Relaxed structures from a DFT study of the reaction C10H23OSi* + H* → C10H24OSi at a full inhibitor layer of (dimethylamino)dimethyl(octyl)silane (bound by SiMe2(nOct)(NMe2) + H* → SiC10H23* + C2H7N; 2.7 per nm²) on amorphous Al2O3 with 7.2 OH per nm²

They can include metastable forms and reference structures, such as a clean host or a free molecule. Learned potentials proposed many of the starting structures, and made any amorphous part.

A slab (Al36C30H80O61Si3), relaxed in r2SCAN+rVV10 with the first 52 atoms held:
210
Lattice="10.3634 0 0 -0.0736 10.699 0 0 0 37.5" pbc="T T F"
H 0.559 4.656 6
H 9.607 0.713 6.199
H 5.632 10.403 6.731
O 0.467 5.129 6.829
O 9.748 10.666 6.761
H 9.216 6.821 7.071
O 5.081 10.394 7.52
H 5.85 3.325 7.611
H 1.074 0.032 7.696
O 8.667 6.339 7.703
O 9.895 2.857 7.856
O 7.309 9.059 7.923
O 7.394 1.112 8.008
O 5.21 2.731 8.013
O 2.407 3.369 8.13
Al 9.449 4.684 8.081
Al 1.776 5.05 8.104
O 2.843 6.349 8.106
Al 8.641 10.293 8.097
O 1.708 0.529 8.281
Al 1.059 2.227 8.485
Al 5.694 1.061 8.626
O 7.882 4.029 8.639
O 9.609 8.793 8.656
Al 8.473 2.212 8.85
Al 5.698 9.097 8.78
Al 8.071 7.672 8.858
O 3.776 9.044 9.201
Al 3.864 3.176 9.336
O 0.419 4.942 9.326
O 9.387 0.712 9.424
Al 3.141 7.388 9.432
O 4.031 1.361 9.509
O 6.329 7.542 9.528
Al 2.936 10.63 9.5
O 5.972 10.427 9.972
Al 6.879 4.149 10.114
O 0.801 2.328 10.245
O 5.134 4.168 10.174
Al 10.305 8.272 10.16
O 1.593 7.613 10.329
O 9.011 7.104 10.36
O 7.605 2.534 10.503
O 2.728 4.054 10.619
Al 0.226 0.58 10.739
O 4.096 6.629 10.674
Al 0.954 4.024 10.782
O 1.936 10.629 10.955
O 7.274 5.504 11.122
Al 5.875 6.843 11.183
O 9.971 9.604 11.252
Al 4.009 4.947 11.604
Al 5.885 10.124 11.643
Al 8.888 5.93 11.699
O 10.05 4.544 11.949
Al 8.016 1.817 12.086
Al 1.995 7.275 12.09
O 9.743 1.321 12.219
O 6.377 8.453 12.19
O 4.384 10.525 12.511
O 6.887 0.557 12.572
O 2.469 5.648 12.556
O 5.237 5.966 12.613
O 0.277 7.437 12.679
Al 2.544 10.383 12.698
O 4.527 3.557 12.751
Al 10.085 9.131 12.898
O 2.735 8.533 13.089
O 7.643 3.12 13.184
O 2.302 1.414 13.321
O 8.613 5.934 13.507
O 0.869 10.22 13.547
Al 0.39 1.2 13.724
Al 3.495 2.578 13.799
Al 6.017 3.328 13.778
Al 9.665 4.361 13.805
Al 7.069 8.518 13.869
Al 5.331 0.232 14.05
O 8.82 8.626 13.978
O 0.291 2.911 14.349
Al 2.263 5.352 14.301
Al 5.136 6.138 14.315
O 5.063 1.91 14.496
O 0.543 5.51 14.521
Al 9.973 7.045 14.459
H 1.245 3.249 14.647
O 2.616 3.725 14.749
O 3.496 6.555 14.84
O 6.495 7.151 14.789
O 6.611 10.002 14.782
O 6.049 4.713 14.9
O 3.86 9.988 14.933
O 9.405 0.92 14.965
Al 2.858 8.306 14.98
Al 7.638 5.629 15.092
O 1.008 8.032 15.227
O 8.652 4.149 15.341
Al 8.019 10.675 15.681
Al 9.17 2.532 15.873
O 8.858 6.748 15.942
H 3.843 10.147 15.889
H 0.884 8.199 16.173
H 8.529 7.595 16.299
O 7.597 1.598 16.368
O 3.069 8.422 16.748
O 8.386 9.471 16.854
H 2.471 4.304 16.99
H 4.549 6.059 16.987
H 6.984 1.819 17.072
H 1.125 5.458 17.09
O 10.137 2.61 17.274
H 6.045 6.92 17.315
H 5.865 9.787 17.377
H 5.604 3.939 17.709
C 1.725 4.738 17.657
H 0.871 9.922 17.749
C 5.084 6.627 17.757
Si 4.05 8.19 18.025
H 7.088 4.791 18.103
H 0.729 8.191 18.125
H 4.481 10.623 18.132
C 5.12 9.732 18.175
Si 0.632 3.41 18.395
H 2.251 5.284 18.443
C 0.392 9.193 18.408
Si 8.906 9.367 18.411
C 6.132 4.452 18.527
H 2.469 1.764 18.569
H 8.396 6.943 18.657
C 5.325 5.683 18.935
H 9.191 1.004 19.075
H 5.652 9.775 19.13
H 4.735 2.187 19.247
H 9.048 4.737 19.159
C 8.161 7.858 19.209
H 7.528 0.497 19.258
C 1.714 2.153 19.259
H 7.077 7.936 19.292
C 8.561 0.179 19.429
H 7.172 2.755 19.361
H 4.363 5.369 19.352
H 0.788 9.363 19.411
H 1.132 1.3 19.618
C 6.401 3.473 19.667
C 9.894 4.256 19.664
H 5.855 6.193 19.748
H 2.427 7.261 19.724
C 3.204 8.025 19.686
H 0.488 6.174 19.84
H 2.768 8.97 20.016
H 2.243 2.578 20.114
C 5.159 2.71 20.114
H 8.564 7.741 20.218
H 9.457 3.508 20.331
H 4.387 3.414 20.442
H 3.968 7.749 20.421
H 6.833 4.016 20.517
C 0.301 5.301 20.476
H 3.812 0.381 20.684
H 1.297 4.92 20.745
H 6.22 1.021 20.921
C 8.723 10.629 20.93
H 9.564 9.935 21.077
C 5.415 1.7 21.226
H 10.006 1.641 21.283
H 7.853 10.119 21.36
H 8.977 6.133 21.534
C 4.187 0.874 21.588
H 8.305 1.93 21.579
C 9.107 1.196 21.717
H 0.608 7.685 21.708
C 9.989 5.775 21.757
H 3.385 1.542 21.918
H 5.784 2.221 22.119
H 5.179 9.841 22.34
H 0.921 2.855 22.434
H 9.866 4.928 22.442
C 0.442 6.873 22.429
H 1.441 6.478 22.658
C 4.395 10.533 22.662
H 2.931 4.335 22.751
H 3.507 9.941 22.896
C 9.328 0.949 23.203
H 10.013 0.101 23.322
H 1.585 1.64 23.506
C 0.946 2.534 23.482
H 9.255 7.963 23.453
H 4.809 0.306 23.588
H 8.382 0.645 23.665
C 10.198 7.456 23.696
H 1.072 9.212 23.66
H 9.237 3.014 23.834
H 3.658 3.155 23.84
C 2.978 4.01 23.794
C 9.907 2.152 23.948
C 1.594 3.635 24.31
H 0.947 4.52 24.304
H 3.423 4.821 24.374
H 9.94 6.649 24.393
C 0.778 8.437 24.381
H 1.706 7.916 24.649
H 9.94 1.93 25.02
H 1.661 3.313 25.355
H 9.616 9.59 25.361
H 1.462 0.211 25.51
C 0.198 9.103 25.621
C 1.15 10.123 26.231
H -0.049 8.334 26.362
H 2.092 9.654 26.525
H 0.724 10.6 27.115

A slab (Al36C20H56O60Si2), relaxed in r2SCAN+rVV10 with the first 52 atoms held:
174
Lattice="10.3634 0 0 -0.0736 10.699 0 0 0 37.5" pbc="T T F"
H 0.559 4.656 6
H 9.607 0.713 6.199
H 5.632 10.403 6.731
O 0.467 5.129 6.829
O 9.748 10.666 6.761
H 9.216 6.821 7.071
O 5.081 10.394 7.52
H 5.85 3.325 7.611
H 1.074 0.032 7.696
O 8.667 6.339 7.703
O 9.895 2.857 7.856
O 7.309 9.059 7.923
O 7.394 1.112 8.008
O 5.21 2.731 8.013
O 2.407 3.369 8.13
Al 9.449 4.684 8.081
Al 1.776 5.05 8.104
O 2.843 6.349 8.106
Al 8.641 10.293 8.097
O 1.708 0.529 8.281
Al 1.059 2.227 8.485
Al 5.694 1.061 8.626
O 7.882 4.029 8.639
O 9.609 8.793 8.656
Al 8.473 2.212 8.85
Al 5.698 9.097 8.78
Al 8.071 7.672 8.858
O 3.776 9.044 9.201
Al 3.864 3.176 9.336
O 0.419 4.942 9.326
O 9.387 0.712 9.424
Al 3.141 7.388 9.432
O 4.031 1.361 9.509
O 6.329 7.542 9.528
Al 2.936 10.63 9.5
O 5.972 10.427 9.972
Al 6.879 4.149 10.114
O 0.801 2.328 10.245
O 5.134 4.168 10.174
Al 10.305 8.272 10.16
O 1.593 7.613 10.329
O 9.011 7.104 10.36
O 7.605 2.534 10.503
O 2.728 4.054 10.619
Al 0.226 0.58 10.739
O 4.096 6.629 10.674
Al 0.954 4.024 10.782
O 1.936 10.629 10.955
O 7.274 5.504 11.122
Al 5.875 6.843 11.183
O 9.971 9.604 11.252
Al 4.009 4.947 11.604
Al 8.881 5.93 11.695
Al 5.952 10.144 11.685
O 10.084 4.574 11.97
Al 1.968 7.242 12.046
Al 8.081 1.767 12.061
O 9.845 1.384 12.208
O 6.339 8.408 12.192
O 7.327 0.269 12.399
O 2.484 5.653 12.594
O 5.223 5.956 12.619
O 4.461 10.571 12.627
O 0.289 7.473 12.712
Al 2.577 10.416 12.661
O 4.512 3.543 12.798
O 2.763 8.543 12.906
Al 10.062 9.171 12.893
O 7.559 2.977 13.203
O 2.312 1.425 13.333
O 8.655 5.954 13.502
O 0.9 10.208 13.555
Al 0.436 1.217 13.714
Al 5.985 3.249 13.838
Al 9.772 4.433 13.829
Al 7.057 8.567 13.843
Al 3.486 2.583 13.857
O 8.829 8.657 14.016
Al 2.312 5.375 14.346
Al 5.16 6.156 14.316
Al 5.009 0.058 14.388
O 0.339 2.944 14.357
Al 9.993 7.104 14.489
O 4.99 1.84 14.578
O 0.603 5.594 14.572
H 1.275 3.265 14.711
Al 2.845 8.354 14.685
O 2.649 3.76 14.827
O 6.524 7.162 14.776
O 6.537 10.032 14.769
O 9.422 0.931 14.908
O 6.059 4.712 14.907
O 3.51 6.65 14.888
Al 7.659 5.637 15.05
O 3.692 9.775 15.12
O 8.692 4.166 15.292
O 1.108 8.098 15.299
Al 8.066 0.019 15.593
Al 9.194 2.533 15.805
H 0.797 8.876 15.783
O 8.869 6.755 15.94
O 7.592 1.648 16.28
H 8.519 7.595 16.287
O 8.44 9.553 16.782
H 6.994 1.869 16.994
O 10.184 2.555 17.198
H 0.77 5.566 17.179
H 2.231 4.576 17.352
C 1.335 4.934 17.869
H 0.24 7.913 18.156
Si 0.282 3.496 18.439
Si 8.58 9.319 18.401
H 8.476 4.647 18.537
H 7.703 6.989 18.501
H 6.391 8.176 18.463
H 0.673 9.606 18.471
H 1.656 5.553 18.712
C -0.02 8.801 18.74
C 7.383 7.965 18.874
H 8.932 0.967 19.036
H 7.237 0.517 19.118
H 2.192 2.102 19.152
C 9.114 4.171 19.295
C 8.251 0.175 19.368
C 1.277 2.454 19.635
H 8.535 3.328 19.69
H 0.153 8.558 19.791
H 0.719 1.573 19.964
H 9.777 6.105 19.974
H 7.283 7.879 19.957
C 9.41 5.17 20.415
H 1.57 3.016 20.525
H 7.358 5.757 20.702
C 8.283 10.679 20.886
H 10.232 4.802 21.044
H 9.241 10.206 21.136
H 7.51 9.976 21.221
C 8.222 5.481 21.317
H 7.323 1.801 21.408
H 9.072 1.928 21.431
C 8.238 1.268 21.695
H 8.876 7.48 21.761
H 7.93 4.573 21.859
C 8.533 6.592 22.309
H 6.57 7.427 22.596
H 9.382 6.285 22.932
H 9.779 3.383 23.004
C 8.225 1.012 23.197
C 7.368 6.984 23.206
H 7.337 0.418 23.441
H 9.089 0.388 23.461
H 6.934 6.086 23.662
H 7.438 2.944 23.752
H 8.306 8.809 23.84
C 9.577 3.021 24.019
H 0.847 5.274 23.959
C 8.249 2.272 24.059
H 0.025 2.323 24.258
C 7.783 7.961 24.297
H 5.915 9.004 24.482
H 8.825 4.901 24.736
C 9.629 4.198 24.984
C 0.608 4.917 24.964
H 8.515 7.474 24.953
H 8.037 1.998 25.098
C 6.625 8.484 25.136
H 1.413 4.245 25.27
H 0.618 5.778 25.634
H 6.077 7.639 25.566
H 7.63 10.272 25.834
H 9.417 3.842 25.998
C 7.084 9.42 26.245
H 6.244 9.81 26.822
H 7.754 8.905 26.937

A molecule (C10H24OSi), relaxed in r2SCAN+rVV10:
36
C10H24OSi
O -3.522 2.5 1.519
H -4.242 2.097 2.005
Si -2.733 1.557 0.404
C -3.818 1.28 -1.092
H -4.084 2.228 -1.564
H -4.747 0.776 -0.816
H -3.322 0.661 -1.844
C -2.318 -0.09 1.188
H -3.228 -0.612 1.499
H -1.785 -0.752 0.503
H -1.696 0.046 2.075
C 3.986 -3.245 1.418
C 3.013 -2.837 0.321
C 2.489 -1.417 0.493
C 1.509 -0.995 -0.593
C 0.986 0.424 -0.417
C -0.017 0.826 -1.49
C -0.531 2.26 -1.366
C -1.233 2.583 -0.04
H 4.349 -4.264 1.277
H 3.512 -3.192 2.4
H 4.854 -2.582 1.437
H 3.5 -2.924 -0.657
H 2.166 -3.532 0.3
H 2.003 -1.327 1.472
H 3.335 -0.719 0.511
H 1.991 -1.088 -1.575
H 0.662 -1.693 -0.606
H 1.827 1.129 -0.424
H 0.527 0.51 0.574
H 0.447 0.701 -2.475
H -0.861 0.126 -1.469
H -1.221 2.456 -2.193
H 0.311 2.946 -1.507
H -0.523 2.541 0.793
H -1.586 3.62 -0.063
